Relaxed surfaces of Zr6ON5 (C2/m)

Miller indices refer to the conventional cell with roughly a = 5.7 Å, b = 9.8 Å, c = 5.7 Å, beta = 109.6°. A slab's termination, or an adsorbate's site, needn't be the most stable one. Unless it was free, the lattice is the bulk crystal's, which may come from another functional.

A (131) slab with Zr12O4 beyond the crystal's formula (N40O12Zr60), relaxed in r2SCAN:
112
Lattice="9.1803 0 0 -4.5818 13.7676 0 0 0 28.7676" pbc="T T F"
O 8.096 1.164 8.47
Zr 7.061 2.298 9.702
O 2.304 4.602 9.688
N 6.885 4.624 9.738
N 0.01 6.944 9.655
N 4.602 6.916 9.661
O -0.025 11.455 9.674
N 4.618 11.462 9.741
N -2.315 13.762 9.718
Zr 9.14 0.019 9.76
Zr 2.335 2.274 9.95
Zr 4.651 4.733 9.903
Zr 2.309 6.897 9.938
Zr 6.89 6.855 9.908
Zr -0.016 9.133 9.928
Zr 4.598 9.146 9.918
Zr -2.352 11.557 9.914
Zr -0.023 13.749 9.932
Zr -0.022 4.732 9.962
Zr 2.344 11.38 9.961
Zr 2.277 0.037 12.02
Zr 6.896 0.044 12.002
Zr 0.011 2.256 12.046
Zr 4.569 2.271 12.049
Zr 0.013 6.932 12.023
Zr 4.59 6.876 12.038
N 2.292 2.277 12.142
Zr 2.284 4.543 12.091
N 0.004 4.606 12.137
N 4.62 4.591 12.072
Zr 6.921 4.623 12.063
N -2.287 6.876 12.138
N 2.302 6.866 12.126
Zr -2.242 9.179 12.088
N 0.001 9.195 12.146
Zr 2.253 9.183 12.061
N -2.305 11.5 12.115
Zr 0.008 11.465 12.064
N 2.311 11.5 12.114
Zr 4.584 11.551 12.062
N -4.556 13.747 12.134
N 0.001 13.759 12.115
O 6.874 2.365 12.168
O 4.603 9.207 12.192
Zr 4.606 4.584 14.26
Zr 2.308 11.468 14.282
O 2.291 0.01 14.384
N 6.881 0.01 14.384
Zr 9.074 0.023 14.416
N 0.002 2.3 14.38
N 4.584 2.29 14.37
Zr 2.311 2.371 14.384
Zr -0.013 4.528 14.377
N 2.295 4.607 14.389
N 6.888 4.612 14.387
O 0 6.894 14.384
Zr 2.389 6.881 14.366
N 4.59 6.894 14.384
Zr 6.791 6.907 14.402
N -2.295 9.181 14.378
N 2.292 9.177 14.38
Zr 0.013 9.26 14.391
Zr -2.311 11.417 14.383
N -0.002 11.488 14.387
N 4.596 11.498 14.398
Zr 0.106 13.765 14.352
Zr 6.872 2.32 14.486
Zr 4.574 9.204 14.507
N 4.556 0.041 16.634
N -0.001 4.593 16.622
O 4.578 4.581 16.576
N -2.302 6.922 16.642
N 2.287 6.912 16.629
N -0.004 9.182 16.631
O 2.307 11.423 16.6
N -2.292 11.511 16.625
N -0.001 0.029 16.653
Zr 4.597 2.237 16.705
Zr -0.008 2.323 16.704
N 2.305 2.288 16.653
N 6.869 2.288 16.653
Zr 2.242 4.609 16.68
Zr 6.927 4.605 16.706
Zr -0.013 6.856 16.744
Zr 4.59 6.912 16.729
Zr -2.284 9.245 16.677
Zr 2.26 9.165 16.704
N 4.561 9.197 16.696
Zr -0.011 11.532 16.722
Zr 4.612 11.518 16.719
Zr -2.277 13.751 16.747
Zr 2.284 13.744 16.766
Zr 0.023 0.039 18.836
Zr 6.836 2.408 18.807
Zr 4.582 4.642 18.85
Zr 0.016 4.655 18.839
Zr 6.872 6.891 18.829
Zr 0.022 9.056 18.806
Zr -2.335 11.514 18.818
Zr 2.352 2.231 18.854
Zr 2.29 6.933 18.859
Zr 4.529 9.056 18.865
N 2.315 0.026 19.049
Zr 4.622 0.001 19.008
N 4.562 2.326 19.027
N 2.295 9.164 19.03
O 0.025 2.333 19.094
N -0.01 6.844 19.113
N 4.578 6.872 19.106
O -2.304 9.186 19.08
Zr 2.12 11.491 19.066
O 1.084 12.624 20.297

A (131) slab with NZr6O beyond the crystal's formula (N21O5Zr30), relaxed in r2SCAN:
56
Lattice="7.255 0 0 2.8988 8.7106 0 0 0 24.322" pbc="T T F"
N 0.728 2.185 7.447
N 3.655 3.643 7.441
N 6.512 5.102 7.468
O 2.215 6.568 7.456
N 5.127 7.994 7.536
Zr 1.475 4.31 7.615
Zr 0.146 0.046 7.672
Zr 2.841 1.568 7.685
Zr 5.863 3.01 7.677
Zr 4.362 5.766 7.681
Zr 7.214 7.182 7.703
Zr 7.979 2.203 9.849
Zr 6.557 5.083 9.829
N 0.037 0.008 9.853
Zr 5.15 0.733 9.872
O 2.939 1.412 9.935
N 5.818 2.916 9.896
Zr 3.67 3.672 9.858
N 4.399 5.821 9.857
Zr 9.41 6.554 9.866
N 7.246 7.298 9.891
Zr 5.079 7.93 9.868
Zr 4.272 5.813 12.088
Zr 7.287 7.311 12.145
Zr 2.927 8.692 12.07
N 5.082 0.726 12.161
N 7.959 2.18 12.161
Zr 5.776 2.852 12.177
N 3.649 3.61 12.155
Zr 1.535 4.35 12.234
O 6.531 5.081 12.161
N 9.413 6.553 12.167
N 5.104 7.983 12.161
Zr 2.881 1.471 12.252
O 7.225 0.04 14.387
N 5.817 2.865 14.431
N 7.245 7.247 14.426
Zr 5.014 0.719 14.45
N 2.872 1.444 14.469
Zr 7.984 2.233 14.454
Zr 3.653 3.609 14.456
N 8.664 4.342 14.465
Zr 6.506 5.08 14.493
Zr 9.392 6.49 14.464
Zr 5.084 7.959 14.473
Zr 2.763 1.406 16.65
Zr 5.849 2.981 16.619
Zr 8.7 4.396 16.641
Zr 7.2 7.153 16.645
Zr 2.967 8.595 16.638
Zr 4.333 5.853 16.707
N 7.935 2.169 16.786
O 3.593 3.595 16.866
N 6.551 5.061 16.854
N 9.407 6.52 16.881
N 5.08 7.978 16.876

A (131) slab with N2Zr10O4 beyond the crystal's formula (N42O12Zr58), relaxed in r2SCAN:
112
Lattice="7.255 0 0 -1.4574 17.4211 0 0 0 28.7676" pbc="T T F"
O -0.696 15.985 8.51
Zr 0.128 0.008 9.734
N 0.699 2.242 9.697
O 3.622 3.731 9.689
N 6.541 5.139 9.725
N 2.187 6.536 9.734
N 0.692 9.384 9.71
N 3.621 10.827 9.664
O -0.71 12.289 9.704
Zr -0.115 14.551 9.74
N 5.088 7.966 9.777
Zr 2.853 1.616 9.942
Zr 5.898 3.028 9.928
Zr 1.389 4.421 9.947
Zr 4.376 5.9 9.932
Zr 2.871 8.703 9.941
Zr 5.764 10.054 9.945
Zr 1.458 11.443 9.929
Zr 4.317 12.902 9.917
Zr 0.042 7.259 9.957
Zr 0.736 2.144 12.008
Zr 3.608 10.887 12.035
Zr 2.179 13.796 12.033
N 0.025 14.509 12.016
Zr 5.097 15.258 12.007
Zr 0.68 16.699 12.021
N 7.214 0.02 12.063
Zr 5.067 0.745 12.054
N 2.907 1.431 12.113
N 5.825 2.877 12.141
Zr 3.627 3.611 12.097
N 1.427 4.369 12.144
Zr 6.5 5.015 12.093
N 4.369 5.811 12.073
Zr 2.231 6.524 12.106
Zr 4.997 8.02 12.127
Zr 0.754 9.488 12.094
N 5.812 10.149 12.137
N 1.425 11.637 12.124
Zr -0.757 12.37 12.055
N 4.323 13.082 12.084
O -0.013 7.263 12.173
N 2.883 8.716 12.159
O 2.89 15.984 12.279
Zr 0.014 14.529 14.218
N 5.081 0.726 14.345
Zr 2.949 1.417 14.348
Zr 4.356 5.8 14.286
Zr 4.369 13.147 14.308
N 2.169 13.789 14.323
N 5.066 15.243 14.314
N 0.691 16.698 14.336
Zr 5.744 17.341 14.344
O 0.714 2.177 14.384
Zr 5.733 2.936 14.42
N 3.601 3.628 14.422
Zr 1.481 4.434 14.423
N 6.534 5.077 14.431
N 5.056 7.985 14.445
N 0.72 9.42 14.408
Zr 5.859 10.131 14.396
O 3.612 10.887 14.384
Zr 1.366 11.644 14.372
N -0.75 12.355 14.36
N 2.159 6.532 14.454
Zr 2.856 8.628 14.459
Zr 2.869 15.974 14.482
Zr -0.044 7.246 14.55
O 4.335 5.791 16.488
N 2.858 1.476 16.626
N 5.8 10.138 16.644
N 1.413 11.626 16.63
N 4.342 13.059 16.608
Zr 2.228 13.755 16.641
O -0.017 14.511 16.595
N 5.798 17.406 16.623
Zr 5.056 0.742 16.671
N 5.776 2.923 16.654
Zr 3.615 3.608 16.714
N 1.469 4.334 16.705
Zr 6.545 5.075 16.747
Zr 5.046 7.978 16.735
N 2.902 8.693 16.683
Zr 0.727 9.405 16.713
Zr 3.617 10.888 16.732
Zr -0.784 12.287 16.674
Zr 4.994 15.251 16.661
N 2.856 15.964 16.695
Zr 0.725 16.76 16.675
Zr 0.692 2.21 16.76
Zr 2.128 6.516 16.761
N -0.055 7.266 16.752
Zr 2.784 1.326 18.839
Zr 5.83 2.738 18.826
Zr 5.767 10.332 18.839
Zr 1.461 11.72 18.823
Zr 4.354 13.072 18.827
Zr -0.072 14.516 18.81
Zr 2.849 15.875 18.835
Zr -1.419 17.354 18.82
Zr 2.908 8.873 18.85
Zr 1.299 4.346 19.033
Zr 0.085 7.224 19.028
N 2.137 13.809 18.99
N 5.038 15.238 19.034
N 0.684 16.636 19.043
O 5.061 0.623 19.079
N 0.728 2.112 19.071
O 0.68 9.486 19.064
N 3.604 10.948 19.103
N -0.722 12.391 19.058
O 0.665 5.79 20.257

A (131) slab with N3Zr6O beyond the crystal's formula (N23O5Zr30), relaxed in r2SCAN:
58
Lattice="7.255 0 0 2.8988 8.7106 0 0 0 24.322" pbc="T T F"
N 5.104 0.71 7.44
N 0.744 2.176 7.512
N 6.529 5.085 7.488
O 9.417 6.547 7.521
N 5.079 7.975 7.469
Zr 0.023 0.069 7.698
Zr 2.924 1.344 7.703
Zr 5.862 2.845 7.681
Zr 8.617 4.316 7.694
Zr 4.452 5.865 7.676
Zr 7.221 7.306 7.705
Zr 5.097 0.741 9.831
Zr 6.507 5.065 9.809
Zr 5.077 7.916 9.85
N 0.01 0.004 9.854
Zr 7.954 2.23 9.861
N 5.827 2.902 9.907
Zr 3.666 3.678 9.886
N 8.697 4.354 9.893
N 4.373 5.809 9.889
Zr 2.204 6.473 9.876
N 7.284 7.248 9.883
O 2.873 1.434 9.956
Zr 0.015 0.005 12.048
Zr 7.296 7.348 12.149
N 5.082 0.726 12.161
N 7.973 2.18 12.168
Zr 5.766 2.815 12.173
N 3.644 3.627 12.165
Zr 1.517 4.323 12.155
O 6.531 5.081 12.161
Zr 4.291 5.84 12.167
N 9.418 6.535 12.157
N 5.09 7.983 12.154
Zr 2.893 1.448 12.274
O 0.036 0.018 14.366
N 5.779 2.915 14.439
Zr 3.603 3.69 14.446
N 8.689 4.354 14.433
N 4.365 5.809 14.429
Zr 9.396 6.485 14.436
N 7.236 7.261 14.415
Zr 5.067 0.711 14.491
N 2.899 1.448 14.468
Zr 7.985 2.246 14.473
Zr 6.555 5.097 14.513
Zr 5.108 7.933 14.461
Zr 7.24 0.108 16.619
Zr 2.886 1.383 16.624
Zr 5.842 2.857 16.617
Zr 8.611 4.298 16.646
Zr 4.446 5.847 16.628
Zr 7.201 7.318 16.641
O 3.646 3.616 16.801
N 6.534 5.078 16.834
N 5.063 7.987 16.81
N 5.06 0.743 16.882
N 0.729 2.187 16.853
